Relaxed point defects in TaNb8 (I4/mmm)

Each is one defect in a periodic cell, named by the atoms that it adds and removes. Nearby atoms may have rearranged, and its site needn't be the most stable one. Unless it was free, the lattice is the bulk crystal's, which may come from another functional.

One Nb vacancy (Nb47Ta6), relaxed in r2SCAN:
53
Lattice="0 0 9.9084 0 -9.9156 0 9.9156 0 0" pbc="T T T"
Nb 0.01 -6.635 0
Nb 3.29 -6.556 0
Nb 6.587 -6.63 0
Nb 3.29 -3.359 0
Nb 0.01 -3.281 0
Nb 6.587 -3.286 0
Nb 6.654 0 0
Ta 9.821 0 0
Nb 1.727 -8.355 1.562
Nb 4.873 -8.326 1.581
Nb 1.727 -1.56 1.562
Nb 4.873 -1.589 1.581
Nb 8.251 -8.24 1.671
Nb 1.639 -4.958 1.669
Ta 4.975 -4.958 1.676
Nb 8.256 -4.958 1.65
Nb 8.251 -1.676 1.671
Nb 0.015 -6.624 3.294
Nb 3.312 -6.63 3.287
Nb 6.616 -6.619 3.299
Nb 0.015 -3.291 3.294
Nb 3.312 -3.286 3.287
Nb 6.616 -3.296 3.299
Ta 0.02 0 3.282
Nb 6.597 0 3.286
Nb 3.303 0 3.361
Nb 8.271 -8.264 4.954
Nb 1.646 -8.241 4.954
Nb 4.986 -8.236 4.954
Nb 1.673 -4.958 4.954
Ta 4.97 -4.958 4.954
Nb 8.268 -4.958 4.954
Nb 1.646 -1.674 4.954
Nb 4.986 -1.68 4.954
Nb 8.271 -1.652 4.954
Nb 3.303 0 6.547
Nb 0.015 -6.624 6.615
Nb 3.312 -6.63 6.621
Nb 6.616 -6.619 6.61
Nb 0.015 -3.291 6.615
Nb 3.312 -3.286 6.621
Nb 6.616 -3.296 6.61
Ta 0.02 0 6.627
Nb 6.597 0 6.623
Nb 8.251 -8.24 8.237
Nb 1.639 -4.958 8.239
Ta 4.975 -4.958 8.233
Nb 8.251 -1.676 8.237
Nb 1.727 -8.355 8.346
Nb 4.873 -8.326 8.327
Nb 8.256 -4.958 8.258
Nb 1.727 -1.56 8.346
Nb 4.873 -1.589 8.327
